Relaxed structures from a DFT study of the reaction 2 As (top layer) → As2(g) + a dimer vacancy (desorption of a group V dimer) at the two atoms of one dimer (bare As and bare As) on clean Si(001)-2×1, strained by −3.0% in its plane, with its top layer of As

They can include metastable forms and reference structures, such as a clean host or a free molecule. Learned potentials proposed many of the starting structures, and made any amorphous part.

A slab (As16H32Si96), relaxed in r2SCAN+rVV10 with the first 64 atoms held:
144
Lattice="14.9135 0 0 0 14.9135 0 0 0 22.5" pbc="T T F"
H 1.864 0.753 6
H 5.593 0.753 6
H 9.321 0.753 6
H 13.049 0.753 6
H 1.864 2.975 6
H 5.593 2.975 6
H 9.321 2.975 6
H 13.049 2.975 6
H 1.864 4.482 6
H 5.593 4.482 6
H 9.321 4.482 6
H 13.049 4.482 6
H 1.864 6.704 6
H 5.593 6.704 6
H 9.321 6.704 6
H 13.049 6.704 6
H 1.864 8.21 6
H 5.593 8.21 6
H 9.321 8.21 6
H 13.049 8.21 6
H 1.864 10.432 6
H 5.593 10.432 6
H 9.321 10.432 6
H 13.049 10.432 6
H 1.864 11.938 6
H 5.593 11.938 6
H 9.321 11.938 6
H 13.049 11.938 6
H 1.864 14.16 6
H 5.593 14.16 6
H 9.321 14.16 6
H 13.049 14.16 6
Si 1.864 1.864 6.993
Si 5.593 1.864 6.993
Si 9.321 1.864 6.993
Si 13.049 1.864 6.993
Si 1.864 5.593 6.993
Si 5.593 5.593 6.993
Si 9.321 5.593 6.993
Si 13.049 5.593 6.993
Si 1.864 9.321 6.993
Si 5.593 9.321 6.993
Si 9.321 9.321 6.993
Si 13.049 9.321 6.993
Si 1.864 13.049 6.993
Si 5.593 13.049 6.993
Si 9.321 13.049 6.993
Si 13.049 13.049 6.993
Si 0 1.864 8.38
Si 3.728 1.864 8.38
Si 7.457 1.864 8.38
Si 11.185 1.864 8.38
Si 0 5.593 8.38
Si 3.728 5.593 8.38
Si 7.457 5.593 8.38
Si 11.185 5.593 8.38
Si 0 9.321 8.38
Si 3.728 9.321 8.38
Si 7.457 9.321 8.38
Si 11.185 9.321 8.38
Si 0 13.049 8.38
Si 3.728 13.049 8.38
Si 7.457 13.049 8.38
Si 11.185 13.049 8.38
Si 3.774 0 9.767
Si 7.408 0 9.767
Si 11.231 0 9.767
Si 14.865 0 9.767
Si 3.777 3.728 9.767
Si 7.411 3.728 9.767
Si 11.234 3.728 9.767
Si 14.868 3.728 9.767
Si 3.774 7.457 9.767
Si 7.408 7.457 9.767
Si 11.231 7.457 9.767
Si 14.865 7.457 9.767
Si 3.777 11.185 9.767
Si 7.411 11.185 9.767
Si 11.234 11.185 9.767
Si 14.868 11.185 9.767
Si 1.863 0 11.049
Si 9.319 0 11.049
Si 1.866 3.729 11.049
Si 9.323 3.729 11.049
Si 1.863 7.457 11.049
Si 9.319 7.457 11.049
Si 1.866 11.186 11.049
Si 9.323 11.185 11.049
Si 5.591 0 11.262
Si 13.048 0 11.262
Si 5.594 3.728 11.261
Si 13.051 3.728 11.261
Si 5.591 7.457 11.262
Si 13.048 7.457 11.262
Si 5.594 11.185 11.262
Si 13.051 11.185 11.262
Si 1.864 1.865 12.385
Si 9.321 1.865 12.385
Si 1.864 5.592 12.385
Si 9.321 5.593 12.385
Si 1.864 9.322 12.385
Si 9.321 9.321 12.385
Si 1.864 13.049 12.385
Si 9.321 13.049 12.385
Si 5.593 1.864 12.703
Si 13.05 1.864 12.702
Si 5.592 5.592 12.703
Si 13.049 5.592 12.703
Si 5.593 9.321 12.703
Si 13.05 9.321 12.703
Si 5.592 13.049 12.703
Si 13.049 13.049 12.703
Si 0.156 1.865 13.924
Si 3.573 1.864 13.924
Si 7.613 1.865 13.924
Si 11.03 1.864 13.924
Si 0.156 5.593 13.924
Si 3.572 5.592 13.924
Si 7.612 5.593 13.924
Si 11.029 5.592 13.924
Si 0.157 9.321 13.924
Si 3.573 9.321 13.924
Si 7.613 9.321 13.924
Si 11.03 9.321 13.924
Si 0.156 13.05 13.924
Si 3.572 13.048 13.924
Si 7.613 13.05 13.924
Si 11.029 13.048 13.924
As 0.586 0 15.381
As 3.144 0 15.384
As 8.042 0.001 15.381
As 10.6 0 15.383
As 0.585 3.729 15.385
As 3.143 3.728 15.381
As 8.042 3.729 15.384
As 10.6 3.728 15.381
As 0.585 7.457 15.381
As 3.143 7.457 15.383
As 8.042 7.457 15.381
As 10.601 7.457 15.384
As 0.585 11.186 15.384
As 3.144 11.185 15.381
As 8.041 11.186 15.384
As 10.6 11.185 15.381

A slab (As16H32Si96), relaxed in r2SCAN+rVV10 with the first 64 atoms held:
144
Lattice="14.9135 0 0 0 14.9135 0 0 0 25" pbc="T T F"
H 1.864 0.753 6
H 5.593 0.753 6
H 9.321 0.753 6
H 13.049 0.753 6
H 1.864 2.975 6
H 5.593 2.975 6
H 9.321 2.975 6
H 13.049 2.975 6
H 1.864 4.482 6
H 5.593 4.482 6
H 9.321 4.482 6
H 13.049 4.482 6
H 1.864 6.704 6
H 5.593 6.704 6
H 9.321 6.704 6
H 13.049 6.704 6
H 1.864 8.21 6
H 5.593 8.21 6
H 9.321 8.21 6
H 13.049 8.21 6
H 1.864 10.432 6
H 5.593 10.432 6
H 9.321 10.432 6
H 13.049 10.432 6
H 1.864 11.938 6
H 5.593 11.938 6
H 9.321 11.938 6
H 13.049 11.938 6
H 1.864 14.16 6
H 5.593 14.16 6
H 9.321 14.16 6
H 13.049 14.16 6
Si 1.864 1.864 6.993
Si 5.593 1.864 6.993
Si 9.321 1.864 6.993
Si 13.049 1.864 6.993
Si 1.864 5.593 6.993
Si 5.593 5.593 6.993
Si 9.321 5.593 6.993
Si 13.049 5.593 6.993
Si 1.864 9.321 6.993
Si 5.593 9.321 6.993
Si 9.321 9.321 6.993
Si 13.049 9.321 6.993
Si 1.864 13.049 6.993
Si 5.593 13.049 6.993
Si 9.321 13.049 6.993
Si 13.049 13.049 6.993
Si 0 1.864 8.38
Si 3.728 1.864 8.38
Si 7.457 1.864 8.38
Si 11.185 1.864 8.38
Si 0 5.593 8.38
Si 3.728 5.593 8.38
Si 7.457 5.593 8.38
Si 11.185 5.593 8.38
Si 0 9.321 8.38
Si 3.728 9.321 8.38
Si 7.457 9.321 8.38
Si 11.185 9.321 8.38
Si 0 13.049 8.38
Si 3.728 13.049 8.38
Si 7.457 13.049 8.38
Si 11.185 13.049 8.38
Si 3.776 0 9.767
Si 7.409 0 9.768
Si 11.232 0 9.767
Si 14.867 0 9.767
Si 3.777 3.729 9.767
Si 7.41 3.728 9.767
Si 11.232 3.729 9.767
Si 14.867 3.729 9.767
Si 3.776 7.457 9.768
Si 7.408 7.456 9.768
Si 11.233 7.457 9.768
Si 14.867 7.457 9.768
Si 3.777 11.185 9.768
Si 7.409 11.185 9.768
Si 11.232 11.185 9.767
Si 14.866 11.185 9.767
Si 1.865 0 11.048
Si 9.321 0 11.049
Si 1.865 3.729 11.049
Si 9.321 3.729 11.048
Si 1.865 7.458 11.047
Si 9.321 7.456 11.048
Si 1.864 11.186 11.048
Si 9.32 11.185 11.049
Si 5.592 0 11.264
Si 13.05 0 11.261
Si 5.594 3.728 11.262
Si 13.049 3.729 11.261
Si 5.592 7.456 11.264
Si 13.05 7.457 11.263
Si 5.593 11.186 11.264
Si 13.049 11.186 11.262
Si 1.864 1.864 12.383
Si 9.32 1.865 12.383
Si 1.864 5.593 12.383
Si 9.32 5.593 12.384
Si 1.864 9.322 12.384
Si 9.319 9.319 12.383
Si 1.864 13.049 12.384
Si 9.32 13.049 12.383
Si 5.592 1.865 12.704
Si 13.049 1.865 12.702
Si 5.593 5.591 12.704
Si 13.048 5.592 12.702
Si 5.592 9.321 12.704
Si 13.049 9.322 12.702
Si 5.592 13.049 12.705
Si 13.049 13.05 12.702
Si 0.154 1.866 13.921
Si 3.571 1.864 13.924
Si 7.614 1.865 13.924
Si 11.027 1.865 13.922
Si 0.156 5.592 13.922
Si 3.57 5.593 13.923
Si 7.613 5.593 13.923
Si 11.029 5.592 13.922
Si 0.155 9.321 13.921
Si 3.571 9.321 13.923
Si 7.612 9.32 13.923
Si 11.027 9.319 13.921
Si 0.157 13.049 13.923
Si 3.57 13.048 13.923
Si 7.613 13.049 13.923
Si 11.028 13.048 13.92
As 0.583 0.001 15.38
As 3.143 0 15.381
As 8.042 -0.001 15.38
As 10.6 -0.001 15.377
As 0.582 3.729 15.38
As 3.143 3.729 15.381
As 8.042 3.729 15.382
As 10.601 3.729 15.38
As 0.583 7.457 15.379
As 3.143 7.457 15.381
As 8.041 7.456 15.382
As 10.602 7.456 15.38
As 0.584 11.184 15.381
As 3.144 11.184 15.381
As 8.041 11.185 15.38
As 10.6 11.183 15.379

A slab (As14H32Si96), relaxed in r2SCAN+rVV10 with the first 64 atoms held:
142
Lattice="14.9135 0 0 0 14.9135 0 0 0 25" pbc="T T F"
H 1.864 0.753 6
H 5.593 0.753 6
H 9.321 0.753 6
H 13.049 0.753 6
H 1.864 2.975 6
H 5.593 2.975 6
H 9.321 2.975 6
H 13.049 2.975 6
H 1.864 4.482 6
H 5.593 4.482 6
H 9.321 4.482 6
H 13.049 4.482 6
H 1.864 6.704 6
H 5.593 6.704 6
H 9.321 6.704 6
H 13.049 6.704 6
H 1.864 8.21 6
H 5.593 8.21 6
H 9.321 8.21 6
H 13.049 8.21 6
H 1.864 10.432 6
H 5.593 10.432 6
H 9.321 10.432 6
H 13.049 10.432 6
H 1.864 11.938 6
H 5.593 11.938 6
H 9.321 11.938 6
H 13.049 11.938 6
H 1.864 14.16 6
H 5.593 14.16 6
H 9.321 14.16 6
H 13.049 14.16 6
Si 1.864 1.864 6.993
Si 5.593 1.864 6.993
Si 9.321 1.864 6.993
Si 13.049 1.864 6.993
Si 1.864 5.593 6.993
Si 5.593 5.593 6.993
Si 9.321 5.593 6.993
Si 13.049 5.593 6.993
Si 1.864 9.321 6.993
Si 5.593 9.321 6.993
Si 9.321 9.321 6.993
Si 13.049 9.321 6.993
Si 1.864 13.049 6.993
Si 5.593 13.049 6.993
Si 9.321 13.049 6.993
Si 13.049 13.049 6.993
Si 0 1.864 8.38
Si 3.728 1.864 8.38
Si 7.457 1.864 8.38
Si 11.185 1.864 8.38
Si 0 5.593 8.38
Si 3.728 5.593 8.38
Si 7.457 5.593 8.38
Si 11.185 5.593 8.38
Si 0 9.321 8.38
Si 3.728 9.321 8.38
Si 7.457 9.321 8.38
Si 11.185 9.321 8.38
Si 0 13.049 8.38
Si 3.728 13.049 8.38
Si 7.457 13.049 8.38
Si 11.185 13.049 8.38
Si 3.743 7.457 9.735
Si 7.375 7.457 9.733
Si 11.267 7.457 9.733
Si 14.899 7.457 9.735
Si 3.787 0 9.776
Si 7.426 0 9.789
Si 11.216 0 9.79
Si 14.855 0 9.776
Si 3.781 3.731 9.769
Si 7.431 3.738 9.786
Si 11.211 3.738 9.786
Si 14.861 3.731 9.768
Si 3.781 11.182 9.768
Si 7.431 11.176 9.786
Si 11.211 11.176 9.786
Si 14.861 11.183 9.769
Si 9.321 7.457 10.923
Si 1.864 0 11.045
Si 1.864 3.726 11.044
Si 1.864 7.457 11.05
Si 1.864 11.188 11.044
Si 9.321 0 11.123
Si 9.321 3.782 11.127
Si 9.321 11.132 11.127
Si 5.537 7.457 11.195
Si 13.104 7.457 11.195
Si 5.608 0 11.286
Si 13.034 0 11.286
Si 5.603 3.736 11.263
Si 13.039 3.736 11.263
Si 5.603 11.177 11.263
Si 13.039 11.177 11.263
Si 1.864 1.863 12.381
Si 9.32 1.904 12.447
Si 1.864 5.589 12.377
Si 9.321 5.734 12.401
Si 9.321 9.18 12.402
Si 1.864 9.325 12.377
Si 9.32 13.01 12.447
Si 1.864 13.05 12.381
Si 5.601 1.884 12.719
Si 13.041 1.884 12.719
Si 5.577 5.635 12.66
Si 13.064 5.635 12.66
Si 5.578 9.278 12.66
Si 13.064 9.278 12.66
Si 5.601 13.029 12.719
Si 13.041 13.029 12.719
Si 0.158 1.868 13.921
Si 3.571 1.868 13.921
Si 0.154 5.599 13.909
Si 3.574 5.599 13.909
Si 7.552 6.047 13.863
Si 11.09 6.047 13.863
Si 7.552 8.866 13.863
Si 11.09 8.867 13.863
Si 0.154 9.315 13.909
Si 3.575 9.315 13.909
Si 0.158 13.046 13.921
Si 3.571 13.045 13.921
Si 7.602 1.984 13.973
Si 11.039 1.983 13.972
Si 7.602 12.929 13.973
Si 11.039 12.931 13.972
As 8.06 4.059 15.344
As 10.584 4.058 15.344
As 8.059 10.855 15.344
As 10.583 10.856 15.344
As 0.585 0 15.377
As 3.144 0 15.377
As 8.054 0 15.4
As 10.585 0 15.399
As 0.584 3.737 15.372
As 3.145 3.737 15.372
As 0.588 7.457 15.369
As 3.142 7.457 15.369
As 0.584 11.177 15.372
As 3.144 11.177 15.372
